Relaxed surfaces of Hf3C2Pt2 (R-3m)

Miller indices refer to the conventional cell with roughly a = 3.3 Å, c = 32.6 Å. A slab's termination, or an adsorbate's site, needn't be the most stable one. Unless it was free, the lattice is the bulk crystal's, which may come from another functional.

A (0001) slab (2 C, 3 Hf and 2 Pt atoms), relaxed in r2SCAN:
7
Lattice="3.2485 0 0 -1.6243 2.8133 0 0 0 24.3012" pbc="T T F"
Pt 0 0 7.563
Hf 0 1.876 9.523
C 1.624 0.938 10.767
Hf 0 0 12.151
C 0 1.876 13.534
Hf 1.624 0.938 14.779
Pt 0 0 16.738
